Relaxed structures: amorphous Si66B21La7Zn6 oxide

A learned potential made each cell by melting and quenching, and DFT then relaxed it at 0 K.

A cell of the glass, with its volume free (B8La2O65Si24Zn2), relaxed in r2SCAN+rVV10:
101
Lattice="11.2255 0 0 0 11.2255 0 0 0 11.2255" pbc="T T T"
O 7.448 1.573 0.006
Si 8.447 7.312 0.099
O 1.291 6.659 0.237
O 1.36 2.675 0.513
Si 11.216 5.864 0.71
O 9.865 6.734 0.696
Si 4.503 5.354 0.769
O 10.475 10.376 0.985
O 2.741 8.733 1.076
O 3.25 4.434 1.205
O 7.454 7.286 1.393
Si 7.261 0.995 1.506
O 5.691 0.806 1.74
Si 2.427 3.122 1.653
O 8.019 10.809 1.7
O 3.381 1.917 2.043
O 5.295 5.967 2.058
O 5.151 8.607 2.096
O 0.096 5.621 2.336
Si 6.126 7.341 2.31
Si 9.499 10.404 2.294
Si 3.625 9.097 2.389
O 7.927 2.013 2.611
Si 4.407 0.868 2.705
O 3.668 10.666 2.708
O 1.612 3.577 2.987
O 9.541 8.991 2.999
O 9.914 0.422 3.294
Si 1.127 5.021 3.462
O 2.93 8.36 3.634
O 2.297 6.094 3.7
Si 8.892 1.553 3.841
La 9.602 6.947 3.76
O 6.742 7.514 3.822
B 1.973 7.443 3.934
O 4.89 1.299 4.188
O 9.644 2.864 4.449
O 0.741 7.743 4.4
O 7.258 10.023 4.57
O 0.107 4.873 4.736
Si 6.545 8.612 5.039
O 8.034 0.999 5.115
O 6.039 3.598 5.15
Si 4.974 2.441 5.357
Si 10.807 3.466 5.399
O 5.013 8.892 5.418
O 0.856 2.516 5.514
B 7.434 11.04 5.469
O 3.452 2.97 5.557
Zn 0.126 9.141 5.623
O 8.673 5.887 5.763
O 9.703 8.212 5.771
O 0.648 10.805 6.111
O 7.216 8 6.343
Si 2.171 2.696 6.473
Si 8.66 7.301 6.614
O 2.794 8.545 6.623
O 5.424 1.73 6.783
O 6.996 10.898 6.754
O 10.144 3.78 6.851
La 7.521 3.907 6.853
Si 4.343 8.977 6.917
O 2.239 6.284 7.145
B 1.965 7.622 7.167
O 2.247 1.353 7.348
O 1.896 3.97 7.423
O 4.453 10.544 7.388
Si 0.989 0.311 7.465
Si 5.711 0.31 7.524
B 1.442 5.234 7.54
O 0.798 8.119 7.734
B 10.261 4.736 7.901
O 10.923 1.201 7.975
O 0.186 5.449 8.054
O 7.051 5.723 8.066
O 4.932 8.085 8.069
O 8.946 7.209 8.19
Zn 5.249 6.353 8.393
O 9.159 4.86 8.657
O 1.386 10.542 8.7
O 8.515 1.923 8.83
B 8.241 6.107 8.816
O 4.599 4.691 8.919
O 6.177 0.613 9.053
Si 1.104 9.013 9.078
Si 9.985 1.323 9.267
O 6.392 3.191 9.322
Si 7.109 1.789 9.679
O 2.402 8.303 9.748
B 5.452 4.13 9.772
O 9.628 11.088 9.847
O 11.117 8.909 10.113
O 7.899 6.354 10.191
O 10.697 2.274 10.363
Si 9.965 9.82 10.776
O 8.674 8.856 10.913
B 0.234 3.126 11.097
O 5.514 4.439 11.129
O 11.068 4.444 11.199
O 3.907 6.626 11.157
Si 2.597 7.583 11.178

A cell of the glass, with its volume free (B7La3O63Si23Zn2), relaxed in r2SCAN+rVV10:
98
Lattice="11.4656 0 0 0 11.4656 0 0 0 11.4656" pbc="T T T"
O 7.627 4.539 0.198
Zn 4.004 0.93 0.452
O 0.436 3.514 0.509
O 8.92 7.588 0.493
O 2.142 11.355 0.519
O 9.404 2.499 0.6
O 11.165 10.216 0.628
Si 10.976 2.188 0.734
O 2.603 8.119 0.723
O 7.998 9.762 0.737
Si 0.533 5.036 0.97
O 6.23 1.28 1.096
O 10.423 5.501 1.149
Si 9.848 6.945 1.636
O 4.56 7.093 1.58
Zn 8.751 4.051 1.677
B 3.473 7.902 1.739
O 4.758 11.062 1.843
B 6.004 0.176 1.856
O 11.069 7.949 1.916
O 3.382 2.052 2.044
Si 11.014 9.568 2.088
O 11.398 1.548 2.184
O 4.526 4.549 2.185
O 1.324 5.214 2.362
Si 7.954 9.857 2.367
Si 4.944 6.003 2.736
O 7.025 11.108 2.651
O 9.549 9.969 2.817
La 2.65 11.232 2.932
Si 3.946 3.235 2.974
O 9.02 6.579 2.961
O 3.167 8.445 3.003
O 6.496 6.051 3.137
O 7.32 8.55 3.069
O 0.62 10.095 3.126
O 8.873 3.673 3.467
Si 7.642 7.07 3.658
Si 0.05 1.834 3.793
Si 1.382 4.538 3.85
O 5.174 2.771 3.919
O 0.242 3.418 4.013
O 2.803 3.794 3.996
O 4.047 6.474 4.029
B 3.257 7.583 4.123
O 7.482 1.57 4.335
O 1.142 0.863 4.443
O 10.065 1.454 4.485
Si 8.787 2.527 4.549
Si 6.009 1.84 4.9
O 1.091 5.699 4.9
O 11.392 8.215 5.023
O 5.12 0.461 5.077
O 7.751 7.075 5.249
O 2.501 7.827 5.221
La 10.775 10.332 5.22
Si 1.018 7.177 5.545
O 8.914 9.365 5.989
O 8.7 3.049 6.097
O 3.933 10.038 6.337
O 6.174 2.374 6.411
Si 8.473 7.898 6.461
Si 4.732 11.452 6.566
O 9.747 6.999 6.985
O 0.671 6.979 7.14
Si 7.497 2.98 7.191
O 3.756 0.92 7.538
O 6.966 4.505 7.495
B 10.901 7.504 7.478
O 1.67 9.55 7.596
O 7.424 7.866 7.706
Si 3.288 9.407 7.699
O 5.809 11.238 7.812
O 3.71 7.872 7.887
O 5.057 5.683 8.208
O 10.846 8.627 8.309
O 7.825 2.215 8.548
B 6.094 4.847 8.456
Si 4.544 0.212 8.846
Si 0.764 9.228 8.922
Si 4.471 6.974 8.984
O 3.737 10.25 9.048
Si 7.272 7.669 9.282
O 5.696 7.799 9.649
O 0.645 10.599 9.732
O 6.287 4.381 9.785
O 7.751 6.227 9.882
O 1.41 8.129 9.888
O 8.098 8.798 10.088
O 4.852 1.038 10.166
O 3.468 6.54 10.169
B 7.251 5.118 10.515
La 7.302 2.166 10.744
Si 2.194 7.186 10.906
O 11.426 1.148 11.062
Si 0.713 11.193 11.243
O 1.23 5.979 11.35
B 8.36 8.717 11.417

A cell of the glass, with its volume free (B7La3O63Si23Zn2), relaxed in r2SCAN+rVV10:
98
Lattice="11.2067 0 0 0 11.2067 0 0 0 11.2067" pbc="T T T"
Si 6.527 2.719 0.065
Si 4.728 4.981 0.116
O 5.124 6.535 0.115
La 5.093 10.976 0.465
O 5.998 4.114 0.675
Si 8.225 8.991 0.728
O 0.488 0.697 1.027
O 7.413 7.62 0.966
O 1.553 8.405 1.029
O 7.277 10.275 1
O 3.472 4.683 1.092
O 6.695 1.567 1.173
Si 5.833 7.416 1.266
O 5.015 8.801 1.39
O 2.567 2.282 1.558
O 9.473 9.284 1.717
O 3.038 10.945 1.665
Si 1.907 0.853 1.884
Zn 11.132 8.482 1.959
La 8.65 0.611 2.125
Si 3.022 3.667 2.265
O 5.733 6.574 2.655
O 1.71 4.198 3.048
La 3.169 8.71 2.997
O 4.312 3.331 3.203
O 1.327 0.805 3.417
O 2.43 6.669 3.429
O 10.989 6.019 3.514
O 0.784 8.983 3.575
O 10.532 2.069 3.688
O 8.209 6.305 3.704
Si 1.365 5.587 3.847
B 0.057 0.909 3.891
Si 6.593 6.26 3.993
O 7.837 0.855 4.132
O 9.38 4.044 4.104
Si 9.585 5.634 4.275
O 10.575 11.042 4.393
O 6.162 4.787 4.524
B 9.856 2.878 4.602
Si 4.903 3.752 4.658
Si 0.218 9.686 4.885
O 3.847 9.701 4.932
O 6.182 7.486 4.992
O 7.261 9.963 5.03
B 7.827 0.026 5.189
O 3.71 4.534 5.369
O 5.301 2.41 5.498
O 1.462 5.268 5.466
O 10.427 8.718 5.698
O 9.755 6.125 5.809
O 1.408 10.278 5.764
O 9.729 2.594 5.912
Si 6.839 8.661 5.895
B 2.657 4.988 6.091
Si 2.989 10.367 6.09
O 3.346 0.754 6.292
O 8.383 0.36 6.418
Si 9.634 7.569 6.526
O 8.107 8 6.613
Si 4.657 1.58 6.747
Si 9.454 1.437 7.001
O 5.928 9.11 7.156
O 10.922 0.77 7.31
O 5.665 0.495 7.442
O 2.859 5.133 7.424
O 3.161 9.641 7.537
O 4.361 2.67 7.884
O 1.46 7.232 7.88
O 10.104 7.494 8.067
O 0.55 9.576 8.146
Si 5.931 10.318 8.21
O 8.956 2.069 8.406
Si 11.012 10.917 8.522
Si 2.572 6.239 8.563
Si 0.3 8.048 8.614
O 3.828 7.313 8.742
O 9.468 10.542 8.775
Si 3.53 8.899 8.903
O 7.196 10.458 9.195
Si 4.096 2.928 9.448
O 4.819 9.863 9.369
B 8.458 9.982 9.448
O 4.508 4.473 9.799
O 0.48 0.324 9.875
O 2.627 2.545 9.897
Si 9.362 2.562 9.907
Zn 1.243 3.863 9.932
O 1.988 5.597 9.887
O 10.611 3.521 9.965
O 0.381 8.044 10.235
O 2.558 9.077 10.192
O 5.3 2.074 10.308
O 8.698 9.03 10.382
O 7.938 3.022 10.541
B 1.517 8.48 10.899
B 11.099 0.788 11.002
O 9.785 1.272 10.964

A cell of the glass, with its volume free (B8La2O65Si24Zn2), relaxed in r2SCAN+rVV10:
101
Lattice="11.3114 0 0 0 11.3114 0 0 0 11.3114" pbc="T T T"
O 6.836 4.309 0.021
O 1.681 7.204 0.01
Si 5.932 2.972 0.104
Si 0.177 7.754 0.078
O 4.328 3.232 0.173
O 0.336 9.367 0.219
O 8.505 8.538 0.429
O 8.97 5.169 0.541
O 10.23 0.153 0.676
O 2.011 3.099 0.739
O 5.938 9.404 0.696
Si 4.348 9.15 0.93
Si 8.693 0.345 1.091
B 3.36 3.085 1.124
B 1.485 4.308 1.117
O 4.072 7.52 1.05
O 0.146 4.489 1.231
Si 2.623 6.847 1.299
O 10.761 6.998 1.311
O 2.482 5.241 1.391
Si 7.361 9.136 1.395
Si 10.209 5.494 1.507
O 6.262 2.288 1.551
O 8.717 1.729 1.932
O 8.037 10.487 2.016
O 3.877 9.869 2.324
O 2.595 0.571 2.529
O 3.596 2.893 2.469
O 7.063 8.039 2.514
Si 7.4 2.279 2.688
O 2.128 7.377 2.746
B 2.765 10.545 2.744
O 9.677 5.387 3.041
Si 2.661 1.928 3.397
O 1.775 9.914 3.436
O 7.728 3.653 3.452
O 11.141 8.177 3.62
O 6.967 1.232 3.841
Si 1.428 8.374 3.777
O 1.286 2.62 3.919
Si 8.46 4.97 4.012
Si 7.228 7.694 4.054
O 7.289 6.082 4.174
O 8.615 8.336 4.573
O 3.43 1.563 4.784
O 5.985 8.299 4.872
Si 10.184 8.32 4.898
O 0.151 0.848 4.986
B 0.495 2.203 5.005
O 1.824 8.151 5.344
Si 7.066 0.999 5.41
O 9.066 4.804 5.521
O 10.572 9.72 5.564
O 8.2 0.002 5.892
O 5.604 0.576 5.945
O 5.186 3.166 5.939
O 10.523 7.07 5.873
Si 4.434 1.697 5.991
O 0.072 2.981 6.007
Si 0.047 11.006 6.091
O 7.442 2.416 6.212
Si 5.069 8.146 6.201
O 4.309 6.732 6.296
O 3.978 9.367 6.252
B 6.443 3.319 6.526
O 1.555 10.563 6.524
Si 9.638 5.934 6.586
Si 2.353 9.083 6.569
Zn 5.189 5.354 6.982
O 8.306 6.726 7.127
O 10.34 0.158 7.335
O 6.647 4.308 7.397
Si 8.778 10.959 7.38
O 3.777 1.507 7.457
Zn 0.806 3.987 7.493
O 6.122 8.232 7.463
O 8.531 9.384 7.47
O 10.47 5.081 7.669
O 2.618 3.588 7.791
Si 7.682 8.051 7.813
La 9.297 2.973 8.017
B 2.856 2.33 8.13
O 2.341 8.708 8.106
O 8.051 0.656 8.483
O 0.054 2.421 8.945
La 3.525 10.522 9.033
O 2.262 1.543 9.125
O 5.802 10.856 9.275
B 0.882 1.469 9.376
O 7.886 7.89 9.397
Si 6.892 0.578 9.743
O 9.722 9.937 9.863
O 0.576 0.242 9.958
O 8.7 3.721 9.966
O 6.217 2.037 10.1
O 10.437 7.497 10.162
Si 9.114 8.451 10.261
Si 10.897 10.608 10.805
B 8.2 4.388 11.013
O 7.798 0.315 11.059
O 3.495 9.784 11.062

A cell of the glass, with its volume free (B7La3O63Si23Zn2), relaxed in r2SCAN+rVV10:
98
Lattice="11.0695 0 0 0 11.0695 0 0 0 11.0695" pbc="T T T"
O 10.707 9.867 0.015
La 7.976 6.822 0.249
O 10.154 5.88 0.306
O 1.573 7.864 0.305
B 5.208 10.938 0.35
O 10.485 1.367 0.564
O 0.788 3.324 0.594
Si 4.832 5.327 0.604
Si 1.121 9.405 0.552
O 5.833 6.566 0.663
O 4.379 0.851 0.791
O 3.291 5.793 0.792
O 5.265 9.689 0.909
B 0.185 2.29 1.219
O 7.96 10.69 1.22
Si 6.82 3.361 1.319
O 8.024 4.403 1.4
Si 2.466 7.033 1.402
O 5.366 4.108 1.576
B 3.684 0.76 2.003
O 6.901 1.906 2.064
O 3.494 8.074 2.09
O 1.251 9.698 2.126
Zn 9.619 5.077 2.162
Si 4.504 9.279 2.316
O 2.914 1.802 2.408
Si 7.696 0.59 2.522
O 1.378 6.542 2.47
O 8.668 6.891 2.506
O 0.279 2.147 2.566
O 3.783 10.681 2.758
O 10.005 9.06 3.093
O 9.062 1.006 3.248
O 2.575 4.391 3.212
O 10.892 4.612 3.395
O 5.573 8.771 3.419
Si 1.245 5.294 3.512
Si 0.413 9.561 3.504
O 6.845 10.739 3.537
Si 3.025 2.892 3.614
Si 10.571 1.295 3.678
Si 9.049 7.878 3.7
B 6.745 9.382 3.771
O 4.572 2.723 4.02
O 0.332 11.054 4.094
O 7.232 3.611 4.223
O 7.751 8.645 4.316
O 1.022 8.6 4.654
O 2.022 2.647 4.883
Si 5.851 3.134 4.916
O 9.905 7.166 4.894
O 1.322 6 5.008
O 10.512 2.124 5.079
Si 0.39 7.273 5.392
Zn 8.342 2.961 5.579
O 6.349 1.871 5.83
O 5.182 4.366 5.81
Si 0.818 2.422 5.921
B 5.79 5.313 6.637
O 7.19 5.363 6.628
O 1.343 1.199 6.861
O 0.446 3.688 6.881
O 3.649 1.922 7.038
O 0.385 7.395 6.994
O 8.999 2.754 7.285
B 2.619 1.14 7.379
O 5.017 5.947 7.511
La 5.776 0.837 7.695
Si 10.132 3.732 7.831
O 9.548 5.276 7.804
O 7.097 9.949 7.75
La 3.51 4.218 7.868
Si 8.006 5.75 7.962
O 9.672 9.143 8.053
O 2.89 0.139 8.335
O 7.872 7.315 8.345
Si 11 8.224 8.299
O 5.736 3.08 8.355
Si 8.095 8.93 8.428
O 1.204 9.175 8.604
Si 1.677 10.587 9.209
O 0.395 0.522 9.297
O 10.599 3.351 9.334
O 7.403 5.018 9.315
O 2.223 3.188 9.393
Si 6.241 3.883 9.627
O 10.616 7.29 9.561
O 8.825 0.384 9.929
O 0.974 5.411 9.968
Si 0.925 3.767 10.096
O 4.889 4.674 10.147
O 7.864 9.099 10.117
B 10.967 6.192 10.35
O 6.15 0.116 10.401
Si 10.363 0.301 10.453
Si 7.671 10.618 10.704
O 6.778 2.919 10.793
O 2.169 10.324 10.753

A cell of the glass, with its volume free (B8La2O66Si24Zn3), relaxed in r2SCAN+rVV10:
103
Lattice="11.2815 0 0 0 11.2815 0 0 0 11.2815" pbc="T T T"
O 3.022 7.256 0.102
O 0.59 8.402 0.147
O 9.538 11.005 0.09
Si 7.635 3.537 0.291
Si 2.201 8.613 0.298
O 6.292 10.75 0.267
Zn 8.132 9.867 0.481
O 3.62 4.821 0.62
O 9.611 7.121 0.739
O 8.441 4.754 0.977
Si 1.419 2.151 1.067
O 1.737 0.584 1.32
O 7.157 2.473 1.384
O 11.126 2.366 1.458
Si 8.469 6.269 1.479
O 6.978 6.933 1.479
O 4.22 0.114 1.749
O 2.466 9.339 1.722
Si 5.7 10.756 1.759
O 2.281 3.108 2.048
Si 3.375 4.316 2.127
Si 2.74 10.891 2.113
O 8.12 9.124 2.237
O 5.512 9.204 2.279
Si 6.819 8.252 2.481
O 4.788 3.651 2.622
O 6.63 0.344 2.789
Si 7.4 1.762 2.802
O 8.998 1.63 3.028
Si 10.515 2.168 2.953
O 8.962 6.177 3.016
O 2.942 5.477 3.152
O 10.6 3.621 3.709
O 2.502 11.094 3.696
O 0.183 1.174 3.785
O 6.778 2.696 4.006
Si 5.537 3.727 4.039
O 6.62 7.589 3.98
O 6.035 5.277 4.263
Si 1.133 0.083 4.496
Zn 3.795 6.202 4.543
Si 9.328 6.604 4.489
B 6.795 6.367 4.566
O 0.354 9.966 4.588
O 9.844 8.075 4.711
B 10.199 4.187 4.856
O 10.396 5.544 5.093
O 4.406 3.529 5.185
O 7.943 6.254 5.375
Si 10.563 9.252 5.551
O 9.492 3.551 5.848
O 1.532 0.686 5.939
O 4.728 7.024 5.856
O 9.439 10.294 5.984
B 3.716 2.845 6.157
O 2.339 2.903 6.186
B 1.353 1.971 6.375
B 4.2 8.022 6.62
O 2.813 8.167 6.578
O 0.144 8.557 6.741
B 8.558 11.094 6.677
O 8.905 1.149 6.757
Zn 6.876 8.748 6.851
O 0.163 2.309 6.955
Si 9.838 2.416 6.975
O 4.395 2.176 7.119
O 7.375 10.633 7.163
O 5.042 8.846 7.342
O 8.524 8.086 7.531
Si 1.568 8.572 7.525
La 9.258 5.737 7.728
O 0.201 5.323 7.993
O 1.869 10.067 8.08
O 9.275 3.246 8.304
O 5.7 4.116 8.322
Si 5.045 2.643 8.544
O 1.447 7.546 8.761
O 9.816 10.181 8.799
Si 8.923 8.822 8.936
O 6.008 1.48 9.053
Si 1.111 5.964 9.117
O 7.552 5.803 9.171
La 5.799 10.591 9.239
O 10.095 1.393 9.334
O 2.954 0.75 9.48
B 9.327 2.491 9.48
O 2.549 5.357 9.525
Si 1.998 10.719 9.542
O 3.805 2.907 9.602
Si 6.178 5.102 9.55
O 9.957 7.714 9.568
O 7.64 9.152 9.85
B 2.837 2.053 9.981
O 4.985 6.125 9.987
Si 10.277 11.2 10.006
O 0.593 11.068 10.169
O 0.255 5.966 10.537
O 2.812 9.662 10.471
O 8.696 2.838 10.593
Si 3.549 5.876 10.7
O 1.801 2.439 10.796
O 6.341 4.084 10.818
Si 10.766 7.322 10.936
